Relaxed structures from a DFT study of the Cu adatom on Al-terminated θ-CuAl2(211)

They can include metastable forms and reference structures, such as a clean host or a free molecule. Learned potentials proposed many of the starting structures, and made any amorphous part.

A slab (Al64Cu29), relaxed in r2SCAN with the first 32 atoms held:
93
Lattice="11.0825 -7.5683 0 8.4187 7.5683 0 0 0 23" pbc="T T F"
Cu 5.617 -3.674 6.5
Cu 10.492 -3.674 6.5
Cu 15.367 -3.674 6.5
Cu 9.16 3.895 6.5
Al 1.842 0.424 6.713
Al 6.718 0.424 6.713
Al 11.593 0.424 6.713
Al 16.468 0.424 6.713
Al 4.36 -1.512 7.033
Al 9.235 -1.512 7.033
Al 14.111 -1.512 7.033
Al 7.904 6.056 7.033
Al 8.054 -4.106 7.138
Al 12.93 -4.106 7.138
Al 6.722 3.463 7.138
Al 11.598 3.463 7.138
Al 10.572 -6.042 7.459
Al 4.365 1.526 7.459
Al 9.24 1.526 7.459
Al 14.115 1.526 7.459
Cu 6.798 -1.944 7.671
Cu 11.673 -1.944 7.671
Cu 16.548 -1.944 7.671
Cu 10.341 5.624 7.671
Cu 3.104 -0.215 8.843
Cu 7.979 -0.215 8.843
Cu 12.854 -0.215 8.843
Cu 17.73 -0.215 8.843
Al 5.537 -3.685 9.055
Al 10.412 -3.685 9.055
Al 15.287 -3.685 9.055
Al 9.08 3.884 9.055
Al 12.958 -5.634 9.345
Al 6.739 1.934 9.339
Al 11.617 1.933 9.334
Al 5.55 -0.613 9.425
Al 10.428 -0.614 9.434
Al 15.297 -0.623 9.432
Al 16.494 1.93 9.361
Al 9.092 6.947 9.445
Al 8.065 -2.588 9.737
Al 12.941 -2.581 9.749
Al 6.724 4.992 9.764
Al 11.612 4.987 9.751
Cu 10.516 -6.044 9.975
Cu 4.326 1.514 9.989
Cu 9.198 1.519 9.977
Cu 14.077 1.516 9.972
Cu 6.845 -4.337 11.187
Cu 11.714 -4.324 11.155
Cu 5.493 3.245 11.17
Cu 10.375 3.249 11.164
Al 3.105 -0.244 11.365
Al 7.928 -0.212 11.352
Al 12.804 -0.218 11.356
Al 17.68 -0.22 11.379
Al 5.592 -2.144 11.554
Al 10.455 -2.143 11.57
Al 15.315 -2.145 11.572
Al 7.917 2.898 11.599
Al 12.796 2.887 11.595
Al 9.122 5.421 11.595
Al 9.273 -4.702 11.685
Al 14.13 -4.701 11.653
Al 11.796 -6.704 12.043
Al 5.55 0.906 12.191
Al 10.441 0.91 12.154
Al 15.305 0.902 12.154
Cu 8.042 -2.554 12.259
Cu 12.896 -2.568 12.306
Cu 6.678 5.004 12.325
Cu 11.582 5.001 12.295
Cu 4.383 -0.857 13.531
Cu 9.204 -0.768 13.528
Cu 14.066 -0.786 13.543
Cu 7.875 6.689 13.583
Al 7.194 -4.491 13.778
Al 11.913 -4.389 13.76
Al 7.921 1.355 13.804
Al 12.827 1.37 13.814
Al 5.737 3.089 13.765
Al 10.679 3.115 13.752
Al 1.907 -1.212 13.939
Al 6.769 -1.148 13.881
Al 11.602 -1.107 13.888
Al 16.471 -1.018 13.859
Al 3.136 1.33 13.858
Al 9.46 -6.148 13.963
Al 14.488 -3.258 14.095
Al 9.561 -3.196 14.133
Al 8.252 4.158 14.082
Al 13.207 4.218 14.059
Cu 11.873 -6.67 14.515

A slab (Al64Cu29), relaxed in r2SCAN with the first 32 atoms held:
93
Lattice="11.0825 -7.5683 0 8.4187 7.5683 0 0 0 23" pbc="T T F"
Cu 5.617 -3.674 6.5
Cu 10.492 -3.674 6.5
Cu 15.367 -3.674 6.5
Cu 9.16 3.895 6.5
Al 1.842 0.424 6.713
Al 6.718 0.424 6.713
Al 11.593 0.424 6.713
Al 16.468 0.424 6.713
Al 4.36 -1.512 7.033
Al 9.235 -1.512 7.033
Al 14.111 -1.512 7.033
Al 7.904 6.056 7.033
Al 8.054 -4.106 7.138
Al 12.93 -4.106 7.138
Al 6.722 3.463 7.138
Al 11.598 3.463 7.138
Al 10.572 -6.042 7.459
Al 4.365 1.526 7.459
Al 9.24 1.526 7.459
Al 14.115 1.526 7.459
Cu 6.798 -1.944 7.671
Cu 11.673 -1.944 7.671
Cu 16.548 -1.944 7.671
Cu 10.341 5.624 7.671
Cu 3.104 -0.215 8.843
Cu 7.979 -0.215 8.843
Cu 12.854 -0.215 8.843
Cu 17.73 -0.215 8.843
Al 5.537 -3.685 9.055
Al 10.412 -3.685 9.055
Al 15.287 -3.685 9.055
Al 9.08 3.884 9.055
Al 12.928 -5.647 9.326
Al 16.493 1.93 9.318
Al 5.555 -0.622 9.444
Al 10.42 -0.605 9.425
Al 15.303 -0.603 9.411
Al 6.745 1.94 9.356
Al 11.628 1.944 9.382
Al 9.089 6.95 9.425
Al 12.931 -2.575 9.748
Al 8.064 -2.596 9.75
Al 6.723 4.99 9.762
Al 11.607 4.99 9.761
Cu 10.529 -6.06 9.987
Cu 4.325 1.522 9.975
Cu 9.2 1.524 9.996
Cu 14.057 1.509 10.016
Cu 6.837 -4.338 11.136
Cu 11.663 -4.322 11.206
Cu 10.391 3.244 11.215
Cu 5.484 3.251 11.22
Al 7.994 -0.277 11.353
Al 3.053 -0.182 11.365
Al 12.803 -0.215 11.378
Al 17.697 -0.228 11.377
Al 14.087 -4.631 11.52
Al 10.438 -2.143 11.547
Al 9.22 -4.759 11.629
Al 5.581 -2.159 11.583
Al 15.346 -2.092 11.559
Al 7.923 2.892 11.633
Al 9.15 5.46 11.573
Al 12.824 2.855 11.741
Al 5.655 0.862 12.089
Al 11.762 -6.604 12.22
Al 10.445 0.884 12.197
Al 15.308 0.87 12.168
Cu 8.032 -2.626 12.331
Cu 12.918 -2.52 12.255
Cu 6.743 5.009 12.302
Cu 11.576 5.03 12.309
Cu 9.227 -0.886 13.543
Cu 4.366 -0.744 13.523
Cu 7.91 6.77 13.543
Cu 14.829 -3.493 13.639
Cu 14.111 -0.884 13.584
Al 6.967 -4.429 13.735
Al 12.307 -4.367 13.781
Al 8.091 1.324 13.834
Al 3.362 1.505 13.836
Al 5.972 3.04 13.826
Al 10.707 3.08 13.821
Al 9.222 -6.286 13.87
Al 11.62 -1.151 13.874
Al 6.757 -1.118 13.881
Al 1.915 -0.95 13.866
Al 9.764 -3.436 14.001
Al 16.517 -1.346 14.018
Al 12.86 1.348 14.017
Al 8.389 4.33 14.108
Al 4.674 -3.181 14.177
Al 15.247 0.813 15.055

A slab (Al64Cu29), relaxed in r2SCAN with the first 32 atoms held:
93
Lattice="11.0825 -7.5683 0 8.4187 7.5683 0 0 0 23" pbc="T T F"
Cu 5.617 -3.674 6.5
Cu 10.492 -3.674 6.5
Cu 15.367 -3.674 6.5
Cu 9.16 3.895 6.5
Al 1.842 0.424 6.713
Al 6.718 0.424 6.713
Al 11.593 0.424 6.713
Al 16.468 0.424 6.713
Al 4.36 -1.512 7.033
Al 9.235 -1.512 7.033
Al 14.111 -1.512 7.033
Al 7.904 6.056 7.033
Al 8.054 -4.106 7.138
Al 12.93 -4.106 7.138
Al 6.722 3.463 7.138
Al 11.598 3.463 7.138
Al 10.572 -6.042 7.459
Al 4.365 1.526 7.459
Al 9.24 1.526 7.459
Al 14.115 1.526 7.459
Cu 6.798 -1.944 7.671
Cu 11.673 -1.944 7.671
Cu 16.548 -1.944 7.671
Cu 10.341 5.624 7.671
Cu 3.104 -0.215 8.843
Cu 7.979 -0.215 8.843
Cu 12.854 -0.215 8.843
Cu 17.73 -0.215 8.843
Al 5.537 -3.685 9.055
Al 10.412 -3.685 9.055
Al 15.287 -3.685 9.055
Al 9.08 3.884 9.055
Al 12.939 -5.648 9.314
Al 5.552 -0.618 9.435
Al 10.427 -0.606 9.438
Al 15.301 -0.618 9.431
Al 6.738 1.934 9.354
Al 11.625 1.946 9.357
Al 16.498 1.93 9.363
Al 9.092 6.947 9.43
Al 8.062 -2.593 9.745
Al 12.941 -2.592 9.727
Al 6.724 4.991 9.757
Al 11.605 5.008 9.774
Cu 10.511 -6.074 10.013
Cu 4.322 1.515 9.983
Cu 9.202 1.532 9.985
Cu 14.075 1.51 9.989
Cu 11.684 -4.335 11.125
Cu 6.84 -4.354 11.19
Cu 5.477 3.247 11.195
Cu 10.383 3.266 11.19
Al 12.79 -0.226 11.348
Al 3.055 -0.177 11.384
Al 7.958 -0.24 11.352
Al 17.661 -0.234 11.408
Al 14.087 -4.691 11.581
Al 10.429 -2.166 11.559
Al 5.58 -2.142 11.575
Al 15.313 -2.141 11.567
Al 7.921 2.901 11.613
Al 12.801 2.889 11.643
Al 9.148 5.462 11.595
Al 9.259 -4.762 11.727
Al 5.61 0.895 12.135
Al 11.748 -6.639 12.183
Cu 12.875 -2.554 12.23
Al 10.441 0.902 12.17
Al 15.284 0.863 12.217
Cu 8.03 -2.587 12.282
Cu 6.751 5.006 12.284
Cu 11.577 5.038 12.334
Cu 14.059 -0.879 13.52
Cu 4.37 -0.763 13.529
Cu 9.209 -0.811 13.53
Cu 7.87 6.74 13.631
Al 12.029 -4.313 13.716
Cu 14.647 -3.494 13.726
Al 7.105 -4.457 13.787
Al 7.969 1.345 13.807
Al 12.802 1.28 13.813
Al 5.82 3.102 13.791
Al 10.709 3.096 13.785
Al 11.596 -1.214 13.894
Al 1.916 -1.078 13.929
Al 6.759 -1.129 13.882
Al 3.155 1.458 13.923
Al 16.431 -1.346 13.957
Al 17.572 1.274 14.021
Al 9.586 -3.28 14.125
Al 8.311 4.197 14.083
Al 13.163 4.286 14.118
Al 11.656 -6.592 15.009

A slab (Al64Cu29), relaxed in r2SCAN with the first 32 atoms held:
93
Lattice="11.0825 -7.5683 0 8.4187 7.5683 0 0 0 23" pbc="T T F"
Cu 5.617 -3.674 6.5
Cu 10.492 -3.674 6.5
Cu 15.367 -3.674 6.5
Cu 9.16 3.895 6.5
Al 1.842 0.424 6.713
Al 6.718 0.424 6.713
Al 11.593 0.424 6.713
Al 16.468 0.424 6.713
Al 4.36 -1.512 7.033
Al 9.235 -1.512 7.033
Al 14.111 -1.512 7.033
Al 7.904 6.056 7.033
Al 8.054 -4.106 7.138
Al 12.93 -4.106 7.138
Al 6.722 3.463 7.138
Al 11.598 3.463 7.138
Al 10.572 -6.042 7.459
Al 4.365 1.526 7.459
Al 9.24 1.526 7.459
Al 14.115 1.526 7.459
Cu 6.798 -1.944 7.671
Cu 11.673 -1.944 7.671
Cu 16.548 -1.944 7.671
Cu 10.341 5.624 7.671
Cu 3.104 -0.215 8.843
Cu 7.979 -0.215 8.843
Cu 12.854 -0.215 8.843
Cu 17.73 -0.215 8.843
Al 5.537 -3.685 9.055
Al 10.412 -3.685 9.055
Al 15.287 -3.685 9.055
Al 9.08 3.884 9.055
Al 12.95 -5.638 9.341
Al 11.621 1.924 9.336
Al 16.485 1.933 9.347
Al 5.549 -0.618 9.432
Al 15.301 -0.612 9.425
Al 6.756 1.93 9.367
Al 9.095 6.951 9.436
Al 10.424 -0.633 9.454
Al 6.733 4.979 9.737
Al 11.611 4.982 9.743
Al 8.06 -2.57 9.765
Al 12.939 -2.574 9.758
Cu 10.527 -6.046 9.979
Cu 4.329 1.515 9.98
Cu 9.19 1.506 10.006
Cu 14.07 1.51 9.991
Cu 10.383 3.246 11.126
Cu 6.811 -4.317 11.176
Cu 11.707 -4.311 11.163
Cu 5.524 3.228 11.185
Al 3.058 -0.236 11.351
Al 7.917 -0.212 11.385
Al 12.832 -0.237 11.373
Al 17.68 -0.214 11.351
Al 14.133 -4.675 11.601
Al 9.247 -4.635 11.596
Al 5.554 -2.15 11.572
Al 10.487 -2.11 11.649
Al 15.353 -2.144 11.556
Al 9.121 5.415 11.565
Al 12.78 2.834 11.657
Al 7.955 2.854 11.716
Al 11.784 -6.658 12.143
Al 5.551 0.894 12.168
Al 10.41 0.906 12.156
Al 15.319 0.916 12.175
Cu 12.938 -2.573 12.307
Cu 8.018 -2.544 12.314
Cu 6.715 5.011 12.264
Cu 11.558 4.981 12.303
Cu 4.306 -0.819 13.54
Cu 14.155 -0.843 13.503
Cu 7.874 6.809 13.525
Cu 11.625 -0.909 13.612
Cu 9.158 -0.823 13.617
Al 9.296 -6.177 13.8
Al 7.128 -4.46 13.758
Al 12.021 -4.446 13.751
Al 3.073 1.348 13.808
Al 5.833 3.102 13.786
Al 10.535 3.153 13.751
Al 1.847 -1.123 13.881
Al 16.527 -1.12 13.875
Al 6.701 -1.047 13.862
Al 12.855 1.299 13.861
Al 8.028 1.443 14.045
Al 9.64 -3.33 14.076
Al 14.526 -3.334 14.072
Al 13.151 4.234 14.074
Al 8.222 4.386 14.148
Al 10.436 0.788 14.994

A slab (Al64Cu29), relaxed in r2SCAN with the first 32 atoms held:
93
Lattice="11.0825 -7.5683 0 8.4187 7.5683 0 0 0 23" pbc="T T F"
Cu 5.617 -3.674 6.5
Cu 10.492 -3.674 6.5
Cu 15.367 -3.674 6.5
Cu 9.16 3.895 6.5
Al 1.842 0.424 6.713
Al 6.718 0.424 6.713
Al 11.593 0.424 6.713
Al 16.468 0.424 6.713
Al 4.36 -1.512 7.033
Al 9.235 -1.512 7.033
Al 14.111 -1.512 7.033
Al 7.904 6.056 7.033
Al 8.054 -4.106 7.138
Al 12.93 -4.106 7.138
Al 6.722 3.463 7.138
Al 11.598 3.463 7.138
Al 10.572 -6.042 7.459
Al 4.365 1.526 7.459
Al 9.24 1.526 7.459
Al 14.115 1.526 7.459
Cu 6.798 -1.944 7.671
Cu 11.673 -1.944 7.671
Cu 16.548 -1.944 7.671
Cu 10.341 5.624 7.671
Cu 3.104 -0.215 8.843
Cu 7.979 -0.215 8.843
Cu 12.854 -0.215 8.843
Cu 17.73 -0.215 8.843
Al 5.537 -3.685 9.055
Al 10.412 -3.685 9.055
Al 15.287 -3.685 9.055
Al 9.08 3.884 9.055
Al 12.946 -5.632 9.349
Al 11.616 1.944 9.345
Al 16.489 1.919 9.317
Al 5.548 -0.614 9.437
Al 10.424 -0.575 9.381
Al 15.3 -0.61 9.419
Al 6.734 1.948 9.366
Al 9.097 6.946 9.445
Al 8.069 -2.597 9.74
Al 12.934 -2.589 9.752
Al 6.723 4.997 9.775
Al 11.607 4.994 9.759
Cu 10.536 -6.058 9.986
Cu 4.319 1.517 10.007
Cu 9.184 1.522 10.004
Cu 14.068 1.513 9.976
Cu 6.838 -4.335 11.16
Cu 11.652 -4.295 11.198
Cu 10.378 3.244 11.173
Cu 5.479 3.254 11.219
Al 7.948 -0.266 11.365
Al 3.068 -0.241 11.361
Al 12.795 -0.213 11.354
Al 17.694 -0.199 11.395
Al 10.439 -2.093 11.479
Al 9.212 -4.781 11.616
Al 14.107 -4.661 11.614
Al 5.588 -2.151 11.57
Al 15.331 -2.11 11.554
Al 7.92 2.906 11.65
Al 12.806 2.89 11.62
Al 9.133 5.44 11.602
Al 11.802 -6.645 12.123
Al 5.583 0.892 12.194
Al 10.421 0.904 12.204
Al 15.295 0.906 12.17
Cu 8.09 -2.612 12.302
Cu 12.886 -2.539 12.293
Cu 6.73 5.036 12.326
Cu 11.568 4.999 12.305
Cu 9.246 -0.899 13.54
Cu 4.369 -0.848 13.536
Cu 14.074 -0.78 13.528
Cu 12.505 -4.59 13.612
Cu 7.879 6.814 13.633
Al 7.149 -4.407 13.751
Al 10.184 -3.545 13.808
Al 7.97 1.284 13.821
Al 12.813 1.383 13.835
Al 5.831 3.094 13.806
Al 10.641 3.13 13.778
Al 6.764 -1.196 13.891
Al 1.894 -1.136 13.922
Al 11.64 -1.084 13.879
Al 16.458 -1.148 13.892
Al 3.201 1.315 13.873
Al 9.126 -6.227 13.992
Al 14.553 -3.24 14.071
Al 8.27 4.235 14.123
Al 13.143 4.236 14.11
Al 11.651 -6.454 14.892

A slab (Al64Cu29), relaxed in r2SCAN with the first 32 atoms held:
93
Lattice="11.0825 -7.5683 0 8.4187 7.5683 0 0 0 23" pbc="T T F"
Cu 5.617 -3.674 6.5
Cu 10.492 -3.674 6.5
Cu 15.367 -3.674 6.5
Cu 9.16 3.895 6.5
Al 1.842 0.424 6.713
Al 6.718 0.424 6.713
Al 11.593 0.424 6.713
Al 16.468 0.424 6.713
Al 4.36 -1.512 7.033
Al 9.235 -1.512 7.033
Al 14.111 -1.512 7.033
Al 7.904 6.056 7.033
Al 8.054 -4.106 7.138
Al 12.93 -4.106 7.138
Al 6.722 3.463 7.138
Al 11.598 3.463 7.138
Al 10.572 -6.042 7.459
Al 4.365 1.526 7.459
Al 9.24 1.526 7.459
Al 14.115 1.526 7.459
Cu 6.798 -1.944 7.671
Cu 11.673 -1.944 7.671
Cu 16.548 -1.944 7.671
Cu 10.341 5.624 7.671
Cu 3.104 -0.215 8.843
Cu 7.979 -0.215 8.843
Cu 12.854 -0.215 8.843
Cu 17.73 -0.215 8.843
Al 5.537 -3.685 9.055
Al 10.412 -3.685 9.055
Al 15.287 -3.685 9.055
Al 9.08 3.884 9.055
Al 12.961 -5.634 9.345
Al 6.733 1.932 9.344
Al 11.619 1.929 9.339
Al 5.549 -0.617 9.432
Al 10.428 -0.613 9.432
Al 15.299 -0.619 9.429
Al 16.505 1.929 9.366
Al 9.094 6.953 9.434
Al 8.065 -2.586 9.744
Al 12.945 -2.587 9.737
Al 6.73 4.996 9.757
Al 11.608 4.995 9.755
Cu 10.521 -6.061 10.007
Cu 4.323 1.512 9.995
Cu 9.195 1.521 9.981
Cu 14.083 1.515 9.976
Cu 11.718 -4.325 11.132
Cu 6.849 -4.343 11.193
Cu 5.485 3.247 11.177
Cu 10.371 3.246 11.172
Al 12.808 -0.226 11.346
Al 3.064 -0.213 11.395
Al 7.914 -0.216 11.356
Al 17.663 -0.222 11.379
Al 10.449 -2.152 11.556
Al 15.308 -2.159 11.561
Al 5.586 -2.149 11.558
Al 7.913 2.907 11.602
Al 12.797 2.881 11.605
Al 9.134 5.447 11.595
Al 14.126 -4.75 11.7
Al 9.284 -4.725 11.713
Al 11.725 -6.683 12.148
Al 10.446 0.899 12.148
Al 5.529 0.921 12.215
Al 15.303 0.892 12.174
Cu 8.048 -2.567 12.274
Cu 12.896 -2.575 12.281
Cu 6.705 5.019 12.302
Cu 11.578 4.996 12.292
Cu 4.375 -0.855 13.514
Cu 9.2 -0.776 13.529
Cu 14.06 -0.819 13.53
Cu 2.757 1.216 13.626
Cu 7.872 6.722 13.612
Al 11.949 -4.424 13.729
Al 7.179 -4.47 13.788
Al 16.459 -1.076 13.85
Al 12.824 1.347 13.808
Al 7.903 1.354 13.802
Al 5.781 3.143 13.766
Al 10.694 3.103 13.764
Al 1.92 -1.174 13.921
Al 6.754 -1.141 13.88
Al 11.601 -1.125 13.874
Al 9.341 -6.171 14.037
Al 14.497 -3.313 14.075
Al 9.599 -3.216 14.133
Al 8.289 4.181 14.069
Al 13.194 4.229 14.076
Al 11.737 -6.707 15.046

A slab (Al64Cu29), relaxed in r2SCAN with the first 32 atoms held:
93
Lattice="11.0825 -7.5683 0 8.4187 7.5683 0 0 0 23" pbc="T T F"
Cu 5.617 -3.674 6.5
Cu 10.492 -3.674 6.5
Cu 15.367 -3.674 6.5
Cu 9.16 3.895 6.5
Al 1.842 0.424 6.713
Al 6.718 0.424 6.713
Al 11.593 0.424 6.713
Al 16.468 0.424 6.713
Al 4.36 -1.512 7.033
Al 9.235 -1.512 7.033
Al 14.111 -1.512 7.033
Al 7.904 6.056 7.033
Al 8.054 -4.106 7.138
Al 12.93 -4.106 7.138
Al 6.722 3.463 7.138
Al 11.598 3.463 7.138
Al 10.572 -6.042 7.459
Al 4.365 1.526 7.459
Al 9.24 1.526 7.459
Al 14.115 1.526 7.459
Cu 6.798 -1.944 7.671
Cu 11.673 -1.944 7.671
Cu 16.548 -1.944 7.671
Cu 10.341 5.624 7.671
Cu 3.104 -0.215 8.843
Cu 7.979 -0.215 8.843
Cu 12.854 -0.215 8.843
Cu 17.73 -0.215 8.843
Al 5.537 -3.685 9.055
Al 10.412 -3.685 9.055
Al 15.287 -3.685 9.055
Al 9.08 3.884 9.055
Al 6.745 1.933 9.339
Al 11.612 1.932 9.347
Al 16.49 1.933 9.337
Al 12.959 -5.633 9.36
Al 5.551 -0.618 9.446
Al 10.422 -0.609 9.421
Al 15.303 -0.619 9.441
Al 9.098 6.952 9.43
Al 12.942 -2.589 9.737
Al 6.739 4.981 9.737
Al 8.062 -2.574 9.759
Al 11.602 4.991 9.765
Cu 10.536 -6.059 9.982
Cu 4.312 1.512 10.007
Cu 9.196 1.515 9.99
Cu 14.072 1.517 9.986
Cu 5.499 3.246 11.146
Cu 6.825 -4.315 11.173
Cu 11.706 -4.328 11.176
Cu 10.361 3.242 11.183
Al 3.058 -0.234 11.38
Al 7.934 -0.226 11.361
Al 12.789 -0.223 11.353
Al 17.671 -0.223 11.356
Al 10.445 -2.136 11.55
Al 9.245 -4.677 11.594
Al 15.313 -2.169 11.58
Al 5.573 -2.137 11.592
Al 7.913 2.854 11.65
Al 12.789 2.896 11.608
Al 9.123 5.432 11.579
Al 14.134 -4.726 11.71
Al 11.766 -6.675 12.166
Al 5.555 0.9 12.152
Al 10.415 0.902 12.189
Al 15.307 0.897 12.167
Cu 8.026 -2.561 12.314
Cu 12.898 -2.564 12.264
Cu 6.707 5.002 12.274
Cu 11.565 5.001 12.323
Cu 9.223 -0.835 13.539
Cu 14.076 -0.814 13.529
Cu 7.855 6.759 13.545
Cu 4.335 -0.871 13.592
Cu 2.957 1.269 13.674
Al 5.741 3.202 13.734
Al 9.26 -6.227 13.803
Al 7.145 -4.464 13.761
Al 12.085 -4.518 13.779
Al 12.809 1.336 13.806
Al 10.652 3.091 13.774
Al 6.755 -1.155 13.928
Al 16.476 -1.155 13.886
Al 11.621 -1.136 13.876
Al 1.852 -1.018 13.869
Al 7.891 1.324 13.864
Al 9.684 -3.359 14.048
Al 14.44 -3.293 14.133
Al 13.147 4.161 14.084
Al 8.302 4.275 14.077
Al 5.273 0.913 14.957

A slab (Al64Cu29), relaxed in r2SCAN with the first 32 atoms held:
93
Lattice="11.0825 -7.5683 0 8.4187 7.5683 0 0 0 23" pbc="T T F"
Cu 5.617 -3.674 6.5
Cu 10.492 -3.674 6.5
Cu 15.367 -3.674 6.5
Cu 9.16 3.895 6.5
Al 1.842 0.424 6.713
Al 6.718 0.424 6.713
Al 11.593 0.424 6.713
Al 16.468 0.424 6.713
Al 4.36 -1.512 7.033
Al 9.235 -1.512 7.033
Al 14.111 -1.512 7.033
Al 7.904 6.056 7.033
Al 8.054 -4.106 7.138
Al 12.93 -4.106 7.138
Al 6.722 3.463 7.138
Al 11.598 3.463 7.138
Al 10.572 -6.042 7.459
Al 4.365 1.526 7.459
Al 9.24 1.526 7.459
Al 14.115 1.526 7.459
Cu 6.798 -1.944 7.671
Cu 11.673 -1.944 7.671
Cu 16.548 -1.944 7.671
Cu 10.341 5.624 7.671
Cu 3.104 -0.215 8.843
Cu 7.979 -0.215 8.843
Cu 12.854 -0.215 8.843
Cu 17.73 -0.215 8.843
Al 5.537 -3.685 9.055
Al 10.412 -3.685 9.055
Al 15.287 -3.685 9.055
Al 9.08 3.884 9.055
Al 12.959 -5.641 9.348
Al 6.735 1.931 9.318
Al 16.487 1.936 9.343
Al 5.544 -0.624 9.434
Al 15.299 -0.615 9.441
Al 11.625 1.926 9.358
Al 9.092 6.949 9.421
Al 10.423 -0.641 9.457
Al 12.944 -2.574 9.729
Al 6.737 4.989 9.749
Al 8.072 -2.577 9.756
Al 11.606 4.983 9.756
Cu 9.18 1.541 9.919
Cu 10.528 -6.059 9.99
Cu 4.329 1.514 9.984
Cu 14.067 1.516 10.008
Cu 5.529 3.242 11.141
Cu 6.843 -4.312 11.179
Cu 11.731 -4.329 11.154
Cu 10.378 3.25 11.193
Al 17.692 -0.252 11.367
Al 3.081 -0.219 11.365
Al 7.904 -0.233 11.358
Al 12.797 -0.195 11.402
Al 14.168 -4.668 11.627
Al 9.271 -4.646 11.599
Al 5.581 -2.14 11.567
Al 15.36 -2.143 11.586
Al 7.921 2.866 11.59
Al 9.121 5.429 11.553
Al 10.529 -2.118 11.691
Al 12.808 2.863 11.688
Al 10.345 0.883 11.93
Al 11.777 -6.707 12.143
Cu 12.989 -2.555 12.196
Al 5.556 0.926 12.196
Al 15.335 0.903 12.172
Cu 8.06 -2.537 12.316
Cu 6.697 4.989 12.33
Cu 11.573 5.007 12.309
Cu 4.339 -0.778 13.553
Cu 9.306 -0.799 13.578
Cu 13.934 -0.727 13.626
Cu 7.901 6.693 13.555
Al 12.007 -4.562 13.726
Al 5.703 3.164 13.747
Al 9.431 -6.229 13.806
Al 7.233 -4.405 13.771
Al 3.135 1.396 13.847
Al 7.922 1.355 13.823
Al 10.879 2.935 13.78
Al 1.89 -1.072 13.87
Al 6.767 -1.091 13.892
Al 16.438 -1.053 13.879
Al 8.418 4.141 14.008
Al 9.59 -3.395 14.144
Al 14.388 -3.199 14.15
Al 4.776 -3.142 14.127
Al 13.517 1.752 14.104
Cu 11.686 -2.179 14.206
Al 11.493 0.2 14.158

A slab (Al64Cu29), relaxed in r2SCAN with the first 32 atoms held:
93
Lattice="11.0825 -7.5683 0 8.4187 7.5683 0 0 0 23" pbc="T T F"
Cu 5.617 -3.674 6.5
Cu 10.492 -3.674 6.5
Cu 15.367 -3.674 6.5
Cu 9.16 3.895 6.5
Al 1.842 0.424 6.713
Al 6.718 0.424 6.713
Al 11.593 0.424 6.713
Al 16.468 0.424 6.713
Al 4.36 -1.512 7.033
Al 9.235 -1.512 7.033
Al 14.111 -1.512 7.033
Al 7.904 6.056 7.033
Al 8.054 -4.106 7.138
Al 12.93 -4.106 7.138
Al 6.722 3.463 7.138
Al 11.598 3.463 7.138
Al 10.572 -6.042 7.459
Al 4.365 1.526 7.459
Al 9.24 1.526 7.459
Al 14.115 1.526 7.459
Cu 6.798 -1.944 7.671
Cu 11.673 -1.944 7.671
Cu 16.548 -1.944 7.671
Cu 10.341 5.624 7.671
Cu 3.104 -0.215 8.843
Cu 7.979 -0.215 8.843
Cu 12.854 -0.215 8.843
Cu 17.73 -0.215 8.843
Al 5.537 -3.685 9.055
Al 10.412 -3.685 9.055
Al 15.287 -3.685 9.055
Al 9.08 3.884 9.055
Al 12.923 -5.647 9.305
Al 11.608 1.931 9.349
Al 16.501 1.931 9.333
Al 5.551 -0.623 9.429
Al 10.427 -0.617 9.44
Al 15.304 -0.59 9.394
Al 6.741 1.946 9.364
Al 9.083 6.947 9.432
Al 8.072 -2.586 9.749
Al 12.938 -2.572 9.77
Al 6.708 4.97 9.787
Al 11.601 4.993 9.757
Cu 10.539 -6.055 10.001
Cu 4.324 1.513 9.968
Cu 9.189 1.517 10.001
Cu 14.067 1.521 9.985
Cu 6.837 -4.316 11.145
Cu 11.68 -4.304 11.214
Cu 10.36 3.26 11.169
Cu 5.473 3.213 11.256
Al 8.036 -0.288 11.367
Al 3.019 -0.192 11.361
Al 12.812 -0.212 11.361
Al 17.705 -0.247 11.383
Al 14.066 -4.666 11.495
Al 15.334 -2.081 11.516
Al 9.238 -4.717 11.607
Al 5.592 -2.138 11.579
Al 10.501 -2.123 11.605
Al 12.79 2.936 11.594
Al 9.089 5.45 11.582
Al 7.925 2.88 11.657
Al 5.646 0.793 12.046
Al 15.319 0.906 12.135
Al 10.474 0.878 12.187
Al 11.754 -6.575 12.282
Cu 8.058 -2.605 12.314
Cu 12.981 -2.518 12.296
Cu 11.536 5.034 12.307
Cu 6.67 4.972 12.392
Cu 15.085 -3.654 13.478
Cu 4.378 -0.82 13.519
Cu 14.037 -0.65 13.55
Cu 9.302 -0.916 13.574
Cu 7.831 6.796 13.588
Al 7.063 -4.449 13.738
Al 3.345 1.423 13.777
Al 12.789 1.43 13.822
Al 10.643 3.094 13.768
Al 12.32 -4.337 13.863
Al 6.797 -1.079 13.864
Al 1.875 -0.958 13.861
Al 8.254 1.306 13.87
Al 17.522 1.29 13.852
Al 6.124 2.867 13.865
Al 9.712 -3.466 14.03
Al 16.379 -1.256 13.977
Al 11.669 -1.271 14.08
Al 13.117 4.265 14.09
Al 8.382 4.377 14.147
Al 13.815 -2.481 15.203
